Relaxed structures: RhPd3As8

Films of RhPd3As8 with (0001) faces were cut to different thicknesses. Each has the bulk's composition, and bare surfaces. Indices refer to the conventional cell of the ordered crystal (R-3). On the cubic axes of the simpler crystal in which Rh and Pd aren't told apart, (0001) is of the type {111}. The in-plane lattice was held at the bulk's, and all atoms relaxed.

RhPd3As8 (R-3), relaxed in PBEsol:
{"group": "R-3", "cell": {"a": 8.416, "c": 10.363}, "sites": [["As", "6c", 0, 0, 0.3826], ["As", "18f", 0.0103, 0.2503, 0.8737], ["Pd", "9e", 0, 0.5, 0], ["Rh", "3a", 0, 0, 0]]}

The (0001) surface of RhPd3As8 (R-3), 3.5 Å film, relaxed in r2SCAN:
12
Lattice="8.4725 0 0 -4.2362 7.3374 0 0 0 15.6179" pbc="T T F"
As 4.236 2.446 7.017
As 0 2.503 7.044
As -2.069 6.086 7.044
As 2.069 6.086 7.044
Pd 2.118 1.223 7.809
Pd 6.354 1.223 7.809
Rh 0 4.892 7.809
Pd 4.236 4.892 7.809
As 0 0 8.601
As -2.069 3.697 8.574
As 2.069 3.697 8.574
As 0 7.28 8.574

The (0001) surface of RhPd3As8 (R-3), 3.5 Å film, relaxed in PBEsol:
12
Lattice="8.4161 0 0 -4.2081 7.2886 0 0 0 15.6179" pbc="T T F"
As 4.208 2.43 7.03
As 0 2.481 7.052
As -2.059 6.048 7.052
As 2.059 6.048 7.052
Pd 2.104 1.215 7.809
Pd 6.312 1.215 7.809
Rh 0 4.859 7.809
Pd 4.208 4.859 7.809
As 0 0 8.588
As -2.059 3.67 8.566
As 2.059 3.67 8.566
As 0 7.237 8.566

The (0001) surface of RhPd3As8 (R-3), 6.9 Å film, relaxed in r2SCAN (doubtful: the cells may differ in a second way, such as a distortion that only some of them made, so their differences needn't come from the stated change):
24
Lattice="8.4725 0 0 -4.2362 7.3374 0 0 0 19.0721" pbc="T T F"
As 4.236 2.446 6.423
As 1.918 3.606 6.727
As -2.072 3.873 6.727
As 0.154 7.195 6.727
Pd 2.282 1.208 7.787
Pd 6.286 1.372 7.787
Pd 4.141 4.758 7.787
Rh 0 4.892 7.831
As 0 0 8.307
As -1.094 3.145 9.124
As 2.06 4.817 9.124
As -0.965 6.713 9.124
As 5.201 0.625 9.948
As 2.177 2.52 9.948
As 5.331 4.192 9.948
As 0 0 10.765
Rh 4.236 2.446 11.241
Pd 0.095 2.58 11.286
Pd -2.05 5.965 11.286
Pd 1.955 6.13 11.286
As 4.082 0.142 12.346
As 6.308 3.464 12.346
As 2.318 3.731 12.346
As 0 4.892 12.65

The (0001) surface of RhPd3As8 (R-3), 6.9 Å film, relaxed in PBEsol (doubtful: the cells may differ in a second way, such as a distortion that only some of them made, so their differences needn't come from the stated change):
24
Lattice="8.4161 0 0 -4.2081 7.2886 0 0 0 19.0721" pbc="T T F"
As 4.208 2.43 6.47
As 1.877 3.574 6.769
As -2.052 3.876 6.769
As 0.175 7.128 6.769
Pd 2.269 1.18 7.775
Pd 6.259 1.375 7.775
Pd 4.096 4.733 7.775
Rh 0 4.859 7.84
As 0 0 8.3
As -1.062 3.107 9.161
As 2.048 4.815 9.161
As -0.986 6.655 9.161
As 5.194 0.634 9.911
As 2.16 2.473 9.911
As 5.27 4.181 9.911
As 0 0 10.772
Rh 4.208 2.43 11.232
Pd 0.112 2.555 11.297
Pd -2.051 5.913 11.297
Pd 1.939 6.108 11.297
As 4.033 0.161 12.303
As 6.26 3.412 12.303
As 2.331 3.715 12.303
As 0 4.859 12.602

The (0001) surface of RhPd3As8 (R-3), 10.4 Å film, relaxed in r2SCAN (doubtful: the cells may differ in a second way, such as a distortion that only some of them made, so their differences needn't come from the stated change):
36
Lattice="8.4725 0 0 -4.2362 7.3374 0 0 0 22.5263" pbc="T T F"
As 0.069 2.593 6.883
As -2.026 5.981 6.883
As 1.956 6.101 6.883
As 4.236 2.446 7.196
Pd 2.127 1.199 7.791
Pd 6.371 1.242 7.791
Rh 0 4.892 7.773
Pd 4.212 4.896 7.791
As 0 0 8.267
As -1.099 3.13 9.126
As 2.075 4.821 9.126
As -0.976 6.724 9.126
As 5.204 0.655 9.889
As 2.201 2.503 9.889
As 5.303 4.179 9.889
As 0 0 10.715
Pd 0 2.446 11.263
Rh 4.236 2.446 11.263
Pd -2.118 6.114 11.263
Pd 2.118 6.114 11.263
As 0 4.892 11.811
As 3.169 0.712 12.637
As 6.271 2.388 12.637
As 3.269 4.237 12.637
As 6.397 0.071 13.4
As 1.099 1.762 13.4
As 5.213 5.505 13.4
As 0 4.892 14.26
Pd 2.102 3.65 14.736
Pd -2.127 3.692 14.736
Pd 0.025 7.333 14.736
Rh 0 0 14.754
As 4.236 2.446 15.33
As -0.069 2.299 15.644
As 2.28 6.128 15.644
As -2.21 6.248 15.644

The (0001) surface of RhPd3As8 (R-3), 10.4 Å film, relaxed in PBEsol (doubtful: the cells may differ in a second way, such as a distortion that only some of them made, so their differences needn't come from the stated change):
36
Lattice="8.4161 0 0 -4.2081 7.2886 0 0 0 22.5263" pbc="T T F"
As 0.094 2.564 6.909
As -2.034 5.925 6.909
As 1.94 6.088 6.909
As 4.208 2.43 7.245
Pd 2.119 1.178 7.796
Pd 6.337 1.246 7.796
Rh 0 4.859 7.785
Pd 4.169 4.865 7.796
As 0 0 8.279
As -1.095 3.117 9.147
As 2.056 4.782 9.147
As -0.962 6.678 9.147
As 5.203 0.664 9.904
As 2.181 2.451 9.904
As 5.24 4.174 9.904
As 0 0 10.739
Pd 0 2.43 11.263
Rh 4.208 2.43 11.263
Pd -2.104 6.074 11.263
Pd 2.104 6.074 11.263
As 0 4.859 11.788
As 3.176 0.685 12.623
As 6.235 2.408 12.623
As 3.213 4.196 12.623
As 6.36 0.077 13.379
As 1.095 1.742 13.379
As 5.17 5.469 13.379
As 0 4.859 14.247
Rh 0 0 14.742
Pd 2.079 3.613 14.731
Pd -2.119 3.681 14.731
Pd 0.039 7.283 14.731
As 4.208 2.43 15.281
As -0.094 2.295 15.617
As 2.268 6.06 15.617
As -2.174 6.223 15.617
